Relaxed structures from a DFT study of Ta(CH3NCH2)(N(CH3)2) adsorbed on Si-terminated TaSi2(10-12)

They can include metastable forms and reference structures, such as a clean host or a free molecule. Learned potentials proposed many of the starting structures, and made any amorphous part.

A slab (C4H11N2Si60Ta28), relaxed in rev-vdW-DF2 with the first 45 atoms held:
105
Lattice="14.3049 0 0 -4.6427 10.6756 0 0 0 25" pbc="T T F"
Si 10.787 1.638 6
Si 6.519 2.264 6.038
Si -0.298 5.197 6
Si 9.74 5.822 6.038
Si 2.923 8.755 6
Si -1.344 9.381 6.038
Si 13.721 0.529 6.488
Si 2.636 4.087 6.488
Si 5.857 7.646 6.488
Ta 8.317 0.564 6.88
Si 4.068 1.101 6.86
Ta 11.538 4.123 6.88
Si 7.289 4.66 6.86
Ta 0.454 7.681 6.88
Si 10.509 8.218 6.86
Ta 0.257 3.004 7.31
Ta 3.478 6.563 7.31
Ta 6.698 10.121 7.31
Ta 1.67 0.107 7.74
Ta 4.891 3.665 7.74
Ta 8.112 7.224 7.74
Si 9.069 3.049 7.759
Si -2.015 6.607 7.759
Si 1.205 10.166 7.759
Si 12.182 1.921 8.132
Si 1.098 5.48 8.132
Si 4.319 9.038 8.132
Si 6.761 2.045 8.581
Si 2.493 2.671 8.62
Si 9.981 5.604 8.581
Si 5.714 6.229 8.62
Si -1.103 9.162 8.581
Si 8.935 9.788 8.62
Si 9.695 0.936 9.069
Si -1.389 4.494 9.069
Si 1.831 8.053 9.069
Si 0.042 1.508 9.442
Si 3.263 5.067 9.442
Si 6.483 8.625 9.442
Ta 4.291 0.971 9.461
Ta 7.512 4.53 9.461
Ta 10.733 8.088 9.461
Ta 10.536 3.411 9.891
Ta -0.548 6.97 9.891
Ta 2.672 10.528 9.891
Ta 11.942 0.491 10.329
Si 5.033 3.433 10.305
Ta 0.859 4.072 10.308
Si 8.27 7.011 10.303
Ta 4.085 7.647 10.32
Si -2.821 10.553 10.31
Si 8.152 2.324 10.709
Si 11.401 5.892 10.703
Si 0.312 9.441 10.698
Si 2.695 2.443 11.249
Si 12.784 3.066 11.154
Si 5.939 6.013 11.219
Si 1.696 6.648 11.178
Si 9.153 9.574 11.248
Si 4.913 10.232 11.185
Si 5.677 1.35 11.718
Si 8.897 4.944 11.663
Si -2.215 8.474 11.723
Ta 0.277 1.396 12.028
Si 10.323 1.916 12.003
Ta 3.495 4.943 12.026
Ta 6.746 8.53 12.01
Si -0.687 5.496 12.202
Si 2.557 9.035 12.248
Ta 3.335 0.225 12.379
Ta 6.53 3.803 12.386
Ta 9.763 7.351 12.386
Ta 11.141 4.464 12.836
Ta 0.051 8.037 12.849
Si 1.12 3.838 12.941
Si 4.39 7.224 12.932
Ta 7.959 0.977 12.981
Si 12.089 0.394 13.051
Si 4.158 2.652 13.234
Si 7.377 6.24 13.223
Si -3.734 9.794 13.236
Si 4.831 9.436 13.543
Si 12.955 2.785 13.567
Si 8.745 3.511 13.637
Si 1.642 6.187 13.585
Si -2.226 6.869 13.629
Si 0.979 10.434 13.615
Ta 10.51 1.982 14.595
N 8.771 0.732 15.073
C 4.542 10.003 15.331
H 3.693 9.427 15.749
H 7.646 2.276 16.025
H 5.39 9.924 16.04
C 7.962 1.239 16.204
H 7.052 0.622 16.312
H 12.852 0.985 16.273
N 11.202 2.301 16.446
H 9.705 3.711 16.944
C 12.45 1.748 16.956
H 8.545 1.191 17.141
H -1.092 2.542 17.074
C 10.629 3.283 17.356
H 11.34 4.115 17.525
H 12.296 1.275 17.944
H 10.397 2.828 18.338

A slab (C4H11N2Si60Ta28), relaxed in rev-vdW-DF2 with the first 45 atoms held:
105
Lattice="14.3049 0 0 -4.6427 10.6756 0 0 0 25" pbc="T T F"
Si 10.787 1.638 6
Si 6.519 2.264 6.038
Si -0.298 5.197 6
Si 9.74 5.822 6.038
Si 2.923 8.755 6
Si -1.344 9.381 6.038
Si 13.721 0.529 6.488
Si 2.636 4.087 6.488
Si 5.857 7.646 6.488
Ta 8.317 0.564 6.88
Si 4.068 1.101 6.86
Ta 11.538 4.123 6.88
Si 7.289 4.66 6.86
Ta 0.454 7.681 6.88
Si 10.509 8.218 6.86
Ta 0.257 3.004 7.31
Ta 3.478 6.563 7.31
Ta 6.698 10.121 7.31
Ta 1.67 0.107 7.74
Ta 4.891 3.665 7.74
Ta 8.112 7.224 7.74
Si 9.069 3.049 7.759
Si -2.015 6.607 7.759
Si 1.205 10.166 7.759
Si 12.182 1.921 8.132
Si 1.098 5.48 8.132
Si 4.319 9.038 8.132
Si 6.761 2.045 8.581
Si 2.493 2.671 8.62
Si 9.981 5.604 8.581
Si 5.714 6.229 8.62
Si -1.103 9.162 8.581
Si 8.935 9.788 8.62
Si 9.695 0.936 9.069
Si -1.389 4.494 9.069
Si 1.831 8.053 9.069
Si 0.042 1.508 9.442
Si 3.263 5.067 9.442
Si 6.483 8.625 9.442
Ta 4.291 0.971 9.461
Ta 7.512 4.53 9.461
Ta 10.733 8.088 9.461
Ta 10.536 3.411 9.891
Ta -0.548 6.97 9.891
Ta 2.672 10.528 9.891
Ta 11.955 0.498 10.294
Si 5.04 3.439 10.314
Ta 0.861 4.069 10.31
Si 8.273 7 10.311
Ta 4.085 7.65 10.32
Si -2.816 10.556 10.31
Si 8.152 2.321 10.701
Si 11.392 5.884 10.718
Si 0.318 9.438 10.702
Si 4.912 10.188 11.147
Si 12.797 3.077 11.173
Si 1.693 6.643 11.167
Si 9.15 9.571 11.245
Si 2.704 2.462 11.261
Si 5.905 6.027 11.265
Si 5.657 1.358 11.719
Si 8.886 4.916 11.729
Si -2.225 8.469 11.733
Ta 0.296 1.403 12.018
Si 10.33 1.878 11.977
Ta 3.506 4.97 12.036
Ta 6.736 8.548 12.026
Si -0.698 5.481 12.207
Si 2.531 9.042 12.224
Ta 3.328 0.23 12.384
Ta 6.54 3.801 12.402
Ta 9.755 7.347 12.39
Ta 11.156 4.395 12.818
Ta 0.038 8.029 12.842
Si 12.185 0.437 12.927
Ta 7.958 0.914 12.851
Si 1.099 3.875 12.941
Si 4.347 7.467 12.961
Si 4.158 2.671 13.236
Si 7.366 6.247 13.221
Si -3.739 9.795 13.234
Si 1.755 6.295 13.578
Si -2.228 6.823 13.629
Si 1.01 10.429 13.631
Si 8.739 3.288 13.699
Si 5.111 9.905 13.686
Si -1.229 2.829 13.793
Ta 10.632 1.788 14.559
H 7.64 9.593 15.26
N 5.638 10.285 15.424
C -1.103 2.541 15.707
H 8.273 0.043 15.977
H -0.413 1.72 15.987
C 6.824 9.619 15.997
N 11.819 2.259 16.106
H -0.742 3.476 16.185
H 6.58 8.579 16.277
C 4.532 10.263 16.41
H 4.297 9.223 16.699
H 7.168 10.162 16.891
H 9.465 0.139 17.319
C 11.547 2.434 17.521
H 10.482 2.263 17.74
H 11.8 3.462 17.841
H 12.147 1.736 18.135

A slab (C4H11N2Si60Ta28), relaxed in rev-vdW-DF2 with the first 45 atoms held:
105
Lattice="14.3049 0 0 -4.6427 10.6756 0 0 0 25" pbc="T T F"
Si 10.787 1.638 6
Si 6.519 2.264 6.038
Si -0.298 5.197 6
Si 9.74 5.822 6.038
Si 2.923 8.755 6
Si -1.344 9.381 6.038
Si 13.721 0.529 6.488
Si 2.636 4.087 6.488
Si 5.857 7.646 6.488
Ta 8.317 0.564 6.88
Si 4.068 1.101 6.86
Ta 11.538 4.123 6.88
Si 7.289 4.66 6.86
Ta 0.454 7.681 6.88
Si 10.509 8.218 6.86
Ta 0.257 3.004 7.31
Ta 3.478 6.563 7.31
Ta 6.698 10.121 7.31
Ta 1.67 0.107 7.74
Ta 4.891 3.665 7.74
Ta 8.112 7.224 7.74
Si 9.069 3.049 7.759
Si -2.015 6.607 7.759
Si 1.205 10.166 7.759
Si 12.182 1.921 8.132
Si 1.098 5.48 8.132
Si 4.319 9.038 8.132
Si 6.761 2.045 8.581
Si 2.493 2.671 8.62
Si 9.981 5.604 8.581
Si 5.714 6.229 8.62
Si -1.103 9.162 8.581
Si 8.935 9.788 8.62
Si 9.695 0.936 9.069
Si -1.389 4.494 9.069
Si 1.831 8.053 9.069
Si 0.042 1.508 9.442
Si 3.263 5.067 9.442
Si 6.483 8.625 9.442
Ta 4.291 0.971 9.461
Ta 7.512 4.53 9.461
Ta 10.733 8.088 9.461
Ta 10.536 3.411 9.891
Ta -0.548 6.97 9.891
Ta 2.672 10.528 9.891
Ta 11.942 0.531 10.32
Si 5.054 3.435 10.301
Ta 0.865 4.052 10.292
Si 8.245 6.991 10.29
Ta 4.08 7.636 10.311
Si -2.81 10.55 10.312
Si 8.182 2.324 10.701
Si 11.379 5.872 10.715
Si 0.301 9.447 10.724
Si 2.717 2.444 11.233
Si 12.777 3.078 11.165
Si 5.927 6.016 11.242
Si 1.706 6.631 11.16
Si 9.14 9.593 11.207
Si 4.913 10.201 11.174
Si 5.646 1.359 11.713
Si 8.872 4.915 11.719
Si -2.195 8.446 11.79
Ta 0.304 1.426 12.026
Ta 3.531 4.945 12
Si -0.727 5.47 11.999
Ta 6.733 8.53 12.022
Si 10.399 1.93 12.232
Si 2.53 9.039 12.213
Ta 3.313 0.227 12.392
Ta 6.545 3.786 12.38
Ta 9.685 7.376 12.363
Ta 7.904 0.914 12.844
Si 1.119 3.879 12.939
Ta 11.167 4.474 12.883
Si 4.373 7.407 12.939
Si 12.224 0.265 12.96
Ta 0.091 7.965 12.95
Si 4.123 2.669 13.231
Si 7.35 6.223 13.239
Si -3.832 9.829 13.232
Si 12.823 2.662 13.566
Si 8.867 3.319 13.627
Si 1.911 6.193 13.561
Si 4.914 9.79 13.586
Si 0.994 10.456 13.621
Si -2.619 6.878 13.806
Ta -0.451 5.381 14.536
N -0.435 7.509 15.084
C -1.864 7.819 15.301
H -2.059 8.912 15.25
H 2.133 3.652 15.868
H 1.464 7.729 16.011
N 0.19 4.384 16.122
C 0.408 7.96 16.205
H -2.228 7.459 16.285
H 0.306 9.052 16.333
H -1.829 4.92 16.521
C 1.31 3.603 16.593
H 1.022 2.542 16.723
C -0.971 4.389 17.005
H 0.1 7.466 17.145
H -1.336 3.366 17.213
H 1.673 3.977 17.569
H -0.765 4.911 17.958

A slab (C4H11N2Si60Ta28), relaxed in rev-vdW-DF2 with the first 45 atoms held:
105
Lattice="14.3049 0 0 -4.6427 10.6756 0 0 0 25" pbc="T T F"
Si 10.787 1.638 6
Si 6.519 2.264 6.038
Si -0.298 5.197 6
Si 9.74 5.822 6.038
Si 2.923 8.755 6
Si -1.344 9.381 6.038
Si 13.721 0.529 6.488
Si 2.636 4.087 6.488
Si 5.857 7.646 6.488
Ta 8.317 0.564 6.88
Si 4.068 1.101 6.86
Ta 11.538 4.123 6.88
Si 7.289 4.66 6.86
Ta 0.454 7.681 6.88
Si 10.509 8.218 6.86
Ta 0.257 3.004 7.31
Ta 3.478 6.563 7.31
Ta 6.698 10.121 7.31
Ta 1.67 0.107 7.74
Ta 4.891 3.665 7.74
Ta 8.112 7.224 7.74
Si 9.069 3.049 7.759
Si -2.015 6.607 7.759
Si 1.205 10.166 7.759
Si 12.182 1.921 8.132
Si 1.098 5.48 8.132
Si 4.319 9.038 8.132
Si 6.761 2.045 8.581
Si 2.493 2.671 8.62
Si 9.981 5.604 8.581
Si 5.714 6.229 8.62
Si -1.103 9.162 8.581
Si 8.935 9.788 8.62
Si 9.695 0.936 9.069
Si -1.389 4.494 9.069
Si 1.831 8.053 9.069
Si 0.042 1.508 9.442
Si 3.263 5.067 9.442
Si 6.483 8.625 9.442
Ta 4.291 0.971 9.461
Ta 7.512 4.53 9.461
Ta 10.733 8.088 9.461
Ta 10.536 3.411 9.891
Ta -0.548 6.97 9.891
Ta 2.672 10.528 9.891
Ta 11.942 0.492 10.329
Si 5.033 3.433 10.305
Ta 0.859 4.073 10.307
Si 8.27 7.011 10.303
Ta 4.085 7.647 10.32
Si -2.82 10.553 10.309
Si 8.152 2.324 10.709
Si 11.401 5.892 10.703
Si 0.312 9.441 10.698
Si 2.695 2.443 11.248
Si 12.784 3.066 11.151
Si 5.939 6.013 11.219
Si 1.697 6.649 11.178
Si 9.153 9.575 11.247
Si 4.913 10.233 11.186
Si 5.677 1.35 11.717
Si 8.896 4.944 11.664
Si -2.215 8.474 11.724
Ta 0.278 1.396 12.028
Si 10.323 1.915 12.004
Ta 3.495 4.943 12.026
Ta 6.746 8.53 12.011
Si -0.686 5.496 12.202
Si 2.557 9.035 12.247
Ta 3.335 0.225 12.379
Ta 6.53 3.803 12.386
Ta 9.763 7.352 12.386
Ta 11.141 4.464 12.837
Ta 0.051 8.037 12.849
Si 1.121 3.838 12.941
Si 4.39 7.224 12.932
Ta 7.959 0.977 12.981
Si 12.092 0.394 13.051
Si 4.158 2.652 13.234
Si 7.376 6.24 13.223
Si -3.734 9.795 13.236
Si 4.83 9.436 13.544
Si 12.958 2.791 13.562
Si 8.747 3.51 13.637
Si 1.642 6.188 13.585
Si -2.226 6.87 13.629
Si 0.98 10.435 13.615
Ta 10.514 1.976 14.592
N 8.771 0.733 15.073
C 4.539 10.003 15.331
H 3.689 9.428 15.748
H 7.651 2.28 16.027
H 5.386 9.923 16.041
H 12.91 0.964 16.238
C 7.963 1.241 16.205
H 7.052 0.628 16.312
N 11.245 2.256 16.435
C 12.505 1.719 16.928
H -1.047 2.524 17.041
H 9.734 3.645 16.96
H 8.545 1.189 17.142
C 10.666 3.222 17.361
H 11.367 4.06 17.535
H 12.369 1.242 17.917
H 10.444 2.754 18.339

A slab (C4H11N2Si60Ta28), relaxed in rev-vdW-DF2 with the first 45 atoms held:
105
Lattice="14.3049 0 0 -4.6427 10.6756 0 0 0 25" pbc="T T F"
Si 10.787 1.638 6
Si 6.519 2.264 6.038
Si -0.298 5.197 6
Si 9.74 5.822 6.038
Si 2.923 8.755 6
Si -1.344 9.381 6.038
Si 13.721 0.529 6.488
Si 2.636 4.087 6.488
Si 5.857 7.646 6.488
Ta 8.317 0.564 6.88
Si 4.068 1.101 6.86
Ta 11.538 4.123 6.88
Si 7.289 4.66 6.86
Ta 0.454 7.681 6.88
Si 10.509 8.218 6.86
Ta 0.257 3.004 7.31
Ta 3.478 6.563 7.31
Ta 6.698 10.121 7.31
Ta 1.67 0.107 7.74
Ta 4.891 3.665 7.74
Ta 8.112 7.224 7.74
Si 9.069 3.049 7.759
Si -2.015 6.607 7.759
Si 1.205 10.166 7.759
Si 12.182 1.921 8.132
Si 1.098 5.48 8.132
Si 4.319 9.038 8.132
Si 6.761 2.045 8.581
Si 2.493 2.671 8.62
Si 9.981 5.604 8.581
Si 5.714 6.229 8.62
Si -1.103 9.162 8.581
Si 8.935 9.788 8.62
Si 9.695 0.936 9.069
Si -1.389 4.494 9.069
Si 1.831 8.053 9.069
Si 0.042 1.508 9.442
Si 3.263 5.067 9.442
Si 6.483 8.625 9.442
Ta 4.291 0.971 9.461
Ta 7.512 4.53 9.461
Ta 10.733 8.088 9.461
Ta 10.536 3.411 9.891
Ta -0.548 6.97 9.891
Ta 2.672 10.528 9.891
Ta 11.942 0.491 10.329
Si 5.032 3.433 10.305
Ta 0.859 4.072 10.308
Si 8.27 7.011 10.303
Ta 4.085 7.647 10.32
Si -2.82 10.553 10.31
Si 8.153 2.324 10.709
Si 11.401 5.892 10.703
Si 0.312 9.441 10.698
Si 2.694 2.443 11.25
Si 12.784 3.067 11.155
Si 5.939 6.013 11.218
Si 1.696 6.648 11.178
Si 9.153 9.574 11.248
Si 4.913 10.232 11.185
Si 5.678 1.35 11.718
Si 8.897 4.944 11.662
Si -2.214 8.474 11.723
Ta 0.276 1.395 12.028
Si 10.324 1.917 12.003
Ta 3.495 4.943 12.026
Ta 6.747 8.53 12.009
Si -0.687 5.496 12.202
Si 2.558 9.035 12.248
Ta 3.335 0.225 12.379
Ta 6.529 3.804 12.385
Ta 9.763 7.351 12.386
Ta 11.141 4.465 12.835
Ta 0.051 8.037 12.849
Si 1.117 3.839 12.942
Si 4.391 7.224 12.932
Ta 7.96 0.978 12.982
Si 12.087 0.393 13.053
Si 4.159 2.652 13.233
Si 7.378 6.24 13.223
Si -3.733 9.794 13.235
Si 4.832 9.436 13.542
Si 12.952 2.779 13.57
Si 8.742 3.513 13.635
Si 1.642 6.188 13.585
Si -2.226 6.869 13.629
Si 0.98 10.434 13.616
Ta 10.508 1.994 14.598
N 8.775 0.732 15.073
C 4.55 10.004 15.331
H 3.704 9.426 15.754
H 7.641 2.269 16.024
H 5.402 9.926 16.036
C 7.963 1.234 16.204
H 7.056 0.613 16.312
H 12.839 1.109 16.327
N 11.153 2.384 16.452
H 9.615 3.766 16.903
C 12.41 1.878 16.986
H 8.545 1.19 17.142
H -1.154 2.695 17.09
C 10.546 3.372 17.334
H 11.234 4.226 17.489
H 12.259 1.426 17.984
H 10.317 2.935 18.324
